Relaxed surfaces of Mg6NiO8 (Fm-3m)

Miller indices refer to the conventional cell with roughly a = 8.4 Å. A slab's termination, or an adsorbate's site, needn't be the most stable one. Unless it was free, the lattice is the bulk crystal's, which may come from another functional.

A (100) slab (12 Mg, 2 Ni and 16 O atoms), relaxed in RPBE:
30
Lattice="6.0219 0 0 0 6.0219 0 0 0 22.8363" pbc="T T F"
O 0 3.011 7.026
Mg 4.993 1.527 7.206
Mg 1.029 4.495 7.206
O 0 0 7.288
O 4.61 1.352 9.19
Mg 0 3.011 9.215
O 1.411 4.67 9.19
Ni 0 0 9.252
O 1.397 1.341 9.339
O 4.625 4.681 9.339
Mg 3.011 0 9.396
O 0 0 11.205
Mg 1.502 1.503 11.402
Mg 4.513 1.508 11.434
O 0 3.011 11.368
Mg 1.509 4.514 11.434
Mg 4.52 4.519 11.402
O 3.011 0 11.468
O 3.011 3.011 11.631
Mg 0 3.011 13.441
O 4.408 1.67 13.497
O 1.614 4.352 13.497
Mg 3.011 0 13.621
O 1.599 1.659 13.647
Ni 3.011 3.011 13.584
O 4.422 4.363 13.647
O 3.011 3.011 15.548
Mg 1.982 1.484 15.63
Mg 4.04 4.538 15.63
O 3.011 0 15.81

A (100) slab with Cl added as an adsorbate (1 Cl, 12 Mg, 2 Ni and 16 O atoms, net moment 1 μB), relaxed in RPBE with the first 19 atoms held:
31
Lattice="6.0219 0 0 0 6.0219 0 0 0 22.8363" pbc="T T F"
O 0 3.011 5.776
O 0 0 6.038
Mg 4.993 1.527 5.956
Mg 1.029 4.495 5.956
O 4.61 1.352 7.94
O 1.411 4.67 7.94
Ni 0 0 8.002
Mg 0 3.011 7.965
Mg 3.011 0 8.146
O 1.397 1.341 8.089
O 4.625 4.681 8.089
O 0 0 9.955
O 0 3.011 10.118
O 3.011 0 10.218
Mg 1.502 1.503 10.152
Mg 4.513 1.508 10.184
Mg 1.509 4.514 10.184
Mg 4.52 4.519 10.152
O 3.011 3.011 10.381
O 4.386 1.667 12.227
O 1.636 4.355 12.227
Mg 0 3.011 12.287
Ni 3.011 3.011 12.336
Mg 3.012 0 12.383
O 1.604 1.65 12.383
O 4.418 4.371 12.383
O 3.01 3.011 14.184
O 3.009 0.002 14.483
Mg 1.829 1.529 14.459
Mg 4.188 4.496 14.457
Cl 6.021 3.014 15.345
